Relaxed point defects in BaGa4O7 (C2/c)

Each is one defect in a periodic cell, named by the atoms that it adds and removes. Nearby atoms may have rearranged, and its site needn't be the most stable one. Unless it was free, the lattice is the bulk crystal's, which may come from another functional.

As in place of one Ga atom (AsBa8Ga31O56, charge +2), loosely relaxed in r2SCAN:
96
Lattice="-1.4555 9.4102 5.6001 -1.4555 -9.4102 5.6001 12.2077 0 5.5943" pbc="T T T"
Ga 1.887 -0.779 1.687
O 3.578 -0.46 2.342
O 0.818 -0.295 3.263
O 0.837 2.294 3.935
O -0.995 -4.494 4.047
O 5.698 0.2 4.018
O -0.961 4.83 4.027
Ga 4.081 -0.588 4.185
Ga 0.601 -5.307 4.364
Ga 7.297 -0.606 4.369
Ga 0.641 4.123 4.419
As 1.183 0.757 4.565
O 3.788 -2.259 4.732
O 2.794 0.563 5.101
O 3.924 4.29 5.345
O 3.937 -5.037 5.355
O 10.441 -0.277 5.378
O 0.124 0.386 5.847
O 1.062 -5.18 6.174
O 7.624 -0.683 6.229
O 1.082 4.235 6.207
O 6.993 2.222 6.485
O -0.038 -2.394 6.565
Ga 2.824 -5.467 6.75
O 4.953 -0.169 6.719
O -0.1 7.035 6.664
O -1.725 -4.922 6.84
Ga 9.413 -0.877 6.77
Ga 2.851 3.929 6.783
O -1.704 4.477 6.837
Ba 5.198 -2.921 6.925
Ba 5.21 6.493 6.945
Ba 11.588 1.844 7.009
Ga -0.131 -4.11 7.147
Ga 6.571 0.601 7.131
Ga 7.479 -5.561 7.173
Ga 7.466 3.842 7.164
Ga -0.131 5.304 7.192
O 9.948 -2.491 7.421
Ga 0.371 -0.849 7.382
Ga 3.444 0.57 7.362
O 3.152 -7.089 7.499
O 3.125 2.311 7.57
O 9.264 4.012 7.689
O 2.089 -0.551 7.955
O 3.21 -4.312 8.145
O 9.745 0.262 8.189
O 3.203 5.118 8.156
O 6.436 -4.999 8.567
O 6.429 4.392 8.572
O -0.788 -0.327 8.681
O 6.873 -8.749 9.013
O 0.352 -4.304 8.957
O 6.877 0.661 9.003
O 0.332 5.19 8.991
O 6.187 -2.22 9.3
O 6.248 7.182 9.306
O 4.156 0.174 9.439
O -0.771 2.409 9.367
Ga 9.59 -5.302 9.572
Ga 2.11 -3.95 9.556
Ga 8.673 0.84 9.564
Ga 9.593 4.076 9.565
Ga 2.082 5.518 9.557
Ba 4.486 -6.489 9.729
Ga 2.529 -0.634 9.833
Ba 4.461 2.986 9.785
Ba 10.829 -1.887 9.863
Ga 5.791 -0.582 9.927
Ga 6.732 -3.829 9.966
Ga 6.761 5.563 9.965
Ga -0.408 0.809 10.117
O 9.21 -6.941 10.219
O 9.248 2.438 10.223
O 2.374 -2.336 10.35
O 8.533 -4.015 10.486
O 8.558 5.366 10.486
O 1.334 0.49 10.715
O 8.984 -0.308 10.978
O 5.703 -4.39 11.373
O 5.718 5.017 11.371
O -1.496 0.39 11.555
O 6.127 -0.644 11.786
O 5.499 2.234 12.112
O 3.474 -0.166 12.324
Ga 8.854 -4.113 12.369
Ga 7.917 -0.878 12.356
Ga 8.881 5.286 12.369
Ga 1.839 0.627 12.541
Ba 10.107 1.834 12.7
Ga 5.072 0.608 12.756
O 8.464 -2.483 13.028
O 7.822 4.007 13.29
O 8.231 0.266 13.77
Ga 7.203 0.861 15.158
Ba 9.431 -1.84 15.462

As in place of one Ga atom (AsBa8Ga31O56), loosely relaxed in r2SCAN:
96
Lattice="-1.4555 9.4102 5.6001 -1.4555 -9.4102 5.6001 12.2077 0 5.5943" pbc="T T T"
Ga 1.899 -0.649 1.722
O 3.678 -0.598 2.243
O 0.881 0.037 3.151
O -0.032 2.382 4.04
Ga 4.18 -0.809 4.059
O -1.033 -4.417 4.162
Ba -1.069 -1.696 4.178
Ga 0.574 -5.254 4.319
Ga 7.316 -0.586 4.345
O 5.671 0.21 4.343
Ga 0.38 4.145 4.345
O 4.498 -2.56 4.362
As 1.305 1.144 4.538
O 2.826 -0.302 5.19
O 3.828 -5.206 5.326
O 3.831 4.186 5.266
O 10.554 -0.237 5.36
O 0.246 0.382 5.793
O 0.98 4.294 6.134
O 0.972 -5.22 6.157
O 7.723 -0.592 6.203
O -0.04 -2.394 6.564
O 6.873 2.256 6.559
Ga 2.714 3.703 6.632
Ga 2.724 -5.557 6.744
O -0.19 7.157 6.744
Ga 9.495 -0.799 6.751
Ga 3.383 0.342 6.837
O -1.807 -4.903 6.96
Ba 5.09 -2.97 6.961
Ba 11.686 1.861 6.991
O -1.746 4.545 6.968
Ga -0.189 -4.1 7.123
Ba 4.954 6.43 7.081
Ga 7.398 -5.554 7.203
O 5.035 -0.309 7.208
Ga 6.613 0.582 7.176
Ga 7.352 3.886 7.219
Ga -0.149 5.4 7.176
Ga 0.502 -0.807 7.255
O 3.089 2.058 7.309
O 3.039 -7.172 7.517
O 10.008 -2.392 7.461
O 9.173 -5.26 7.758
O 9.134 4.146 7.753
O 2.229 -0.693 7.919
O 3.083 -4.354 8.108
O 3.118 4.76 8.076
O 9.793 0.381 8.151
O 6.345 -5.042 8.622
O -0.612 -0.265 8.616
O 6.305 4.392 8.634
O 0.237 -4.361 8.944
O 6.97 0.616 9.043
O 0.317 5.308 9.005
O 6.204 -2.272 9.307
O -0.642 2.483 9.297
O 6.271 7.196 9.299
Ga 1.994 -3.999 9.544
Ga 2.133 5.347 9.497
Ga 9.549 -5.231 9.616
Ga 8.752 0.896 9.573
Ga 9.484 4.167 9.616
Ba 4.42 -6.534 9.745
Ga 2.61 -0.706 9.745
Ba 4.403 2.797 9.684
O 11.058 5.087 9.72
Ga 5.87 -0.628 9.945
Ga 6.644 -3.875 10.03
O 4.215 0.119 9.975
Ga -0.257 0.871 10.045
Ga 6.628 5.571 10.029
O 9.202 -6.89 10.23
O 2.309 -2.387 10.341
O 9.054 2.546 10.278
O 8.425 -4.058 10.582
O 8.407 5.379 10.584
O 1.48 0.5 10.659
O 9.167 -0.264 10.962
O 5.546 -4.371 11.415
O 5.579 5.021 11.419
O -1.343 0.46 11.481
O 6.293 -0.578 11.803
O 5.402 2.254 12.127
Ga 8.802 -4.044 12.44
Ga 8.073 -0.77 12.353
Ga 8.834 5.355 12.42
Ga 1.903 0.58 12.493
Ba 10.394 1.864 12.524
Ga 5.137 0.578 12.743
O 3.507 -0.238 12.753
O 8.54 -2.378 13.062
O 8.385 0.413 13.745
O 5.507 0.647 14.612
Ga 7.291 0.901 15.136
Ba 9.584 -1.675 15.434

As in place of one Ga atom (AsBa8Ga31O56, charge +1, atomic moments summing to 0.8 μB), loosely relaxed in r2SCAN:
96
Lattice="-1.4555 9.4102 5.6001 -1.4555 -9.4102 5.6001 12.2077 0 5.5943" pbc="T T T"
Ga 1.887 -0.707 1.695
O 3.646 -0.55 2.248
O 0.872 -0.104 3.206
O 0.24 2.402 3.926
O -1.012 -4.472 4.11
Ga 4.148 -0.711 4.052
O 5.684 0.22 4.23
Ga 0.592 -5.294 4.349
Ga 7.306 -0.593 4.378
Ga 0.491 4.189 4.374
As 1.225 0.992 4.544
O 4.088 -2.408 4.603
O 2.855 0.158 5.137
O 3.892 -5.164 5.327
O 3.88 4.25 5.288
O 10.483 -0.26 5.384
O 0.162 0.369 5.799
O 1.024 -5.218 6.173
O 7.667 -0.649 6.238
O 1.024 4.293 6.161
O -0.014 -2.398 6.539
O 6.92 2.23 6.532
Ga 2.786 -5.531 6.74
Ga 2.78 3.855 6.699
O -0.174 7.105 6.711
Ga 9.445 -0.852 6.776
O -1.759 -4.917 6.914
Ga 3.366 0.505 6.934
O -1.734 4.507 6.901
Ba 5.168 -2.953 6.967
O 4.992 -0.26 7.032
Ba 11.633 1.846 6.969
Ba 5.135 6.473 6.964
Ga -0.151 -4.104 7.128
Ga 7.437 -5.566 7.18
Ga 6.59 0.585 7.185
Ga 7.419 3.852 7.192
Ga -0.158 5.36 7.191
Ga 0.439 -0.827 7.3
O 9.962 -2.463 7.445
O 3.063 2.205 7.411
O 3.078 -7.151 7.513
O 9.215 4.059 7.707
O 2.186 -0.608 7.883
O 3.16 -4.35 8.118
O 3.189 4.968 8.109
O 9.779 0.298 8.19
O 6.411 -5.018 8.598
O -0.685 -0.305 8.64
O 6.378 4.4 8.594
O 0.297 -4.292 8.949
O 6.916 -8.744 9.038
O 6.94 0.643 9.05
O 0.322 5.236 8.998
O 6.214 -2.237 9.329
O -0.7 2.437 9.326
O 6.222 7.19 9.307
Ga 2.064 -3.958 9.53
Ga 2.112 5.405 9.525
Ga 9.568 -5.269 9.573
Ga 8.725 0.87 9.583
Ga 9.54 4.134 9.574
Ba 4.478 -6.515 9.722
Ga 2.601 -0.652 9.723
Ba 4.439 2.864 9.708
O 11.127 5.019 9.683
Ba 10.989 -1.809 9.814
O 4.216 0.176 9.806
Ga 6.707 -3.851 10.001
Ga 5.85 -0.603 9.978
Ga 6.682 5.568 9.994
Ga -0.31 0.832 10.068
O 9.202 -6.911 10.212
O 9.182 2.502 10.247
O 2.357 -2.339 10.305
O 8.501 -4.027 10.525
O 8.474 5.377 10.519
O 1.439 0.501 10.654
O 9.088 -0.276 10.995
O 5.643 -4.403 11.386
O 5.641 5.002 11.384
O -1.406 0.424 11.498
O 6.219 -0.631 11.837
O 5.454 2.233 12.116
Ga 8.839 -4.087 12.396
Ga 8.003 -0.832 12.371
Ga 8.85 5.31 12.373
Ga 1.891 0.598 12.478
O 3.5 -0.226 12.618
Ba 10.233 1.852 12.642
Ga 5.116 0.59 12.773
O 8.502 -2.445 13.047
O 7.775 4.058 13.305
O 8.313 0.325 13.781
Ga 7.243 0.878 15.159
Ba 9.504 -1.745 15.444

As in place of one Ga atom (AsBa8Ga31O56, charge +2), loosely relaxed in HSE06:
96
Lattice="-1.4555 9.4102 5.6001 -1.4555 -9.4102 5.6001 12.2077 0 5.5943" pbc="T T T"
Ga 1.958 -0.8 1.634
O 3.655 -0.483 2.267
O 0.911 -0.296 3.223
O 0.878 2.29 3.914
O -1.064 -4.509 4.146
Ga 4.128 -0.616 4.084
O 5.723 0.207 4.12
O -1.02 4.83 4.127
Ga 0.549 -5.303 4.351
Ga 7.333 -0.608 4.356
Ga 0.596 4.116 4.405
As 1.265 0.758 4.519
O 3.82 -2.264 4.668
O 2.874 0.558 5.027
O 3.828 -5.034 5.341
O 3.818 4.279 5.33
O 10.572 -0.289 5.355
O 0.224 0.368 5.804
O 0.993 -5.2 6.17
O 7.756 -0.584 6.187
O 1.008 4.189 6.204
O 6.911 2.266 6.52
O -0.024 -2.398 6.566
O -0.049 7.022 6.629
Ga 2.753 -5.485 6.746
Ga 9.52 -0.843 6.743
Ga 2.778 3.891 6.775
O -1.792 -4.904 6.941
O 5.046 -0.215 6.861
Ba 11.696 1.851 6.943
O -1.77 4.491 6.931
Ba 5.091 -2.927 6.958
Ba 5.103 6.495 6.985
Ga -0.181 -4.109 7.134
Ga 6.655 0.605 7.128
Ga 7.379 -5.526 7.215
Ga 7.375 3.875 7.209
Ga -0.177 5.305 7.174
Ga 0.454 -0.856 7.334
O 10.004 -2.455 7.409
Ga 3.528 0.568 7.359
O 3.143 -7.098 7.464
O 3.136 2.285 7.532
O 9.165 -5.31 7.74
O 9.159 4.095 7.746
O 2.176 -0.581 7.904
O 3.105 -4.324 8.132
O 3.101 5.077 8.143
O 9.853 0.292 8.166
O 6.332 -5.011 8.617
O -0.673 -0.306 8.642
O 6.323 4.38 8.616
O 0.286 -4.287 8.955
O 6.995 0.585 8.982
O 0.257 5.22 8.985
O 6.097 -2.25 9.336
O 6.159 7.148 9.333
O -0.746 2.42 9.367
O 4.183 0.191 9.491
Ga 2.013 5.52 9.546
Ga 9.518 -5.296 9.595
Ga 2.043 -3.949 9.557
Ga 8.771 0.817 9.552
Ga 9.539 4.078 9.594
Ba 4.394 -6.499 9.76
Ba 10.922 -1.901 9.822
Ga 2.569 -0.66 9.779
Ba 4.359 2.987 9.829
Ga 5.834 -0.574 9.905
Ga 6.631 -3.847 10.012
Ga 6.666 5.544 10.005
Ga -0.326 0.824 10.078
O 9.226 -6.957 10.213
O 9.292 2.417 10.222
O 2.363 -2.339 10.324
O 8.423 -4.076 10.539
O 8.45 5.295 10.535
O 1.416 0.498 10.667
O 9.101 -0.327 10.962
O 5.592 -4.369 11.421
O 5.612 5.04 11.413
O -1.388 0.382 11.52
O 6.234 -0.54 11.743
O 5.408 2.28 12.145
Ga 8.001 -0.84 12.333
Ga 8.792 -4.101 12.396
O 3.528 -0.178 12.427
Ga 8.82 5.293 12.388
Ga 1.909 0.64 12.485
Ba 10.21 1.839 12.673
Ga 5.135 0.617 12.752
O 8.484 -2.447 13.024
O 8.324 0.31 13.737
O 5.518 0.579 14.59
Ga 7.287 0.838 15.141
Ba 9.538 -1.824 15.407

As in place of one Ga atom (AsBa8Ga31O56, charge +1, atomic moments summing to 0.8 μB), relaxed in HSE06:
96
Lattice="-1.4555 9.4102 5.6001 -1.4555 -9.4102 5.6001 12.2077 0 5.5943" pbc="T T T"
Ga 1.932 -0.722 1.69
O 3.674 -0.532 2.263
O 0.925 -0.115 3.207
O 0.288 2.387 3.904
O -1.047 -4.474 4.137
Ga 4.168 -0.73 4.061
Ga 0.558 -5.298 4.329
O 5.706 0.189 4.254
Ga 0.478 4.177 4.345
Ga 7.336 -0.606 4.367
As 1.277 0.987 4.532
O 4.028 -2.42 4.603
O 2.886 0.152 5.144
O 3.817 -5.186 5.289
O 3.811 4.241 5.258
O 10.56 -0.264 5.366
O 0.222 0.378 5.793
O 0.99 4.282 6.138
O 0.99 -5.203 6.151
O 7.746 -0.583 6.21
O 0.002 -2.384 6.549
O 6.885 2.25 6.552
Ga 2.746 -5.538 6.722
Ga 2.746 3.854 6.688
O -0.122 7.099 6.704
Ga 9.512 -0.82 6.761
O -1.787 -4.894 6.939
Ga 3.408 0.517 6.944
Ba 11.709 1.852 6.941
O -1.773 4.519 6.923
Ba 5.094 -2.954 6.98
Ba 5.073 6.467 6.978
Ga -0.174 -4.091 7.107
O 5.026 -0.251 7.073
Ga 7.375 -5.553 7.209
Ga 6.63 0.588 7.174
Ga 7.367 3.868 7.214
Ga -0.182 5.356 7.161
Ga 0.484 -0.823 7.292
O 10.015 -2.425 7.431
O 3.107 2.221 7.384
O 3.097 -7.145 7.482
O 9.151 -5.275 7.751
O 9.143 4.133 7.753
O 2.21 -0.564 7.892
O 3.094 -4.349 8.086
O 3.117 4.981 8.086
O 9.849 0.327 8.17
O 6.334 -5.031 8.621
O -0.627 -0.297 8.635
O 6.313 4.383 8.614
O 0.267 -4.286 8.929
O 7.014 0.582 9.024
O 0.283 5.21 8.966
O 6.161 -2.266 9.342
O 6.144 7.148 9.34
O -0.72 2.424 9.351
Ga 2.032 -3.959 9.514
Ga 2.062 5.404 9.513
Ga 9.532 -5.264 9.602
Ga 8.787 0.857 9.567
Ga 9.511 4.138 9.608
Ga 2.636 -0.659 9.728
Ba 4.375 2.87 9.741
O 11.105 5.005 9.716
Ba 4.403 -6.52 9.751
Ba 11.044 -1.794 9.794
O 4.243 0.17 9.832
Ga 6.644 -3.871 10.022
Ga 5.879 -0.608 9.955
Ga 6.62 5.537 10.017
Ga -0.273 0.83 10.067
O 9.22 -6.925 10.205
O 9.221 2.483 10.239
O 2.387 -2.35 10.269
O 8.425 -4.079 10.566
O 8.399 5.323 10.561
O 1.462 0.474 10.662
O 9.15 -0.285 10.976
O 5.578 -4.396 11.411
O 5.573 5.002 11.41
O -1.346 0.415 11.506
O 6.286 -0.579 11.804
O 5.412 2.249 12.146
Ga 8.806 -4.075 12.422
Ga 8.06 -0.808 12.355
Ga 8.812 5.322 12.402
Ga 1.919 0.602 12.483
O 3.522 -0.222 12.631
Ba 10.298 1.846 12.619
Ga 5.144 0.583 12.754
O 8.551 -2.411 13.039
O 8.371 0.351 13.758
O 5.529 0.585 14.608
Ga 7.296 0.864 15.144
Ba 9.578 -1.738 15.424

As in place of one Ga atom (AsBa8Ga31O56), loosely relaxed in HSE06:
96
Lattice="-1.4555 9.4102 5.6001 -1.4555 -9.4102 5.6001 12.2077 0 5.5943" pbc="T T T"
Ga 1.918 -0.671 1.725
O 3.684 -0.558 2.262
O 0.891 0.009 3.158
O 0.043 2.398 3.966
Ga 4.196 -0.803 4.07
O -1.049 -4.436 4.163
Ba -1.073 -1.702 4.193
Ga 0.557 -5.265 4.331
O 5.708 0.192 4.31
Ga 0.392 4.153 4.34
O 4.429 -2.56 4.366
Ga 7.345 -0.59 4.351
As 1.301 1.145 4.522
O 2.889 -0.275 5.211
O 3.804 -5.193 5.317
O 3.794 4.207 5.253
O 10.575 -0.245 5.362
O 0.23 0.392 5.777
O 0.962 4.27 6.132
O 0.964 -5.201 6.162
O 7.758 -0.564 6.202
O -0.02 -2.38 6.568
O 6.859 2.26 6.581
Ga 2.706 3.711 6.633
Ga 2.717 -5.548 6.739
O -0.119 7.129 6.728
Ga 9.519 -0.794 6.758
Ga 3.402 0.362 6.844
Ba 5.062 -2.967 6.966
Ba 11.72 1.865 6.975
O -1.77 4.547 6.967
Ga -0.199 -4.082 7.123
Ba 4.955 6.441 7.072
Ga 7.362 -5.544 7.215
O 5.054 -0.299 7.189
Ga 6.628 0.581 7.18
Ga 7.335 3.888 7.229
Ga -0.167 5.382 7.169
Ga 0.502 -0.789 7.252
O 3.106 2.078 7.297
O 10.026 -2.39 7.449
O 3.072 -7.156 7.491
O 9.132 -5.235 7.772
O 9.11 4.171 7.767
O 2.218 -0.645 7.921
O 3.057 -4.351 8.101
O 3.104 4.766 8.074
O 9.822 0.369 8.161
O 6.308 -5.044 8.629
O -0.602 -0.262 8.62
O 6.282 4.394 8.636
O 0.224 -4.316 8.945
O 7.003 0.585 9.04
O 0.299 5.262 8.988
O 6.159 -2.283 9.335
O -0.668 2.466 9.338
O 6.233 7.177 9.32
Ga 1.986 -3.975 9.536
Ga 2.107 5.344 9.487
Ga 9.533 -5.238 9.619
Ga 8.773 0.886 9.573
Ga 9.481 4.165 9.622
Ga 2.621 -0.693 9.738
Ba 4.369 2.804 9.698
O 11.057 5.069 9.744
Ba 4.383 -6.535 9.762
Ga 5.874 -0.627 9.949
O 4.227 0.125 9.936
Ga 6.611 -3.886 10.035
Ga 6.606 5.556 10.036
Ga -0.253 0.855 10.057
O 9.235 -6.906 10.213
O 2.33 -2.373 10.323
O 9.111 2.528 10.264
O 8.392 -4.086 10.584
O 8.378 5.345 10.593
O 1.48 0.488 10.666
O 9.171 -0.26 10.97
O 5.53 -4.383 11.425
O 5.558 5.023 11.428
O -1.328 0.43 11.49
O 6.309 -0.556 11.799
O 5.398 2.261 12.138
Ga 8.788 -4.049 12.434
Ga 8.08 -0.773 12.353
Ga 8.813 5.351 12.425
Ga 1.916 0.588 12.494
O 10.394 -4.883 12.556
Ba 10.376 1.86 12.559
O 3.522 -0.224 12.711
Ga 5.147 0.586 12.743
O 8.555 -2.38 13.043
O 8.402 0.388 13.753
O 5.547 0.612 14.602
Ga 7.317 0.887 15.139
Ba 9.611 -1.696 15.423
